Relaxed crystal structures

GeSi7 (Pmma), relaxed in r2SCAN:
{"group": "Pmma", "cell": {"a": 3.868, "b": 15.472, "c": 5.47}, "sites": [["Ge", "2e", 0.25, 0, 0.1331], ["Si", "4k", 0.25, 0.1287, 0.377], ["Si", "4k", 0.25, 0.2519, 0.124], ["Si", "4k", 0.25, 0.3759, 0.3755], ["Si", "2f", 0.25, 0.5, 0.1246]]}
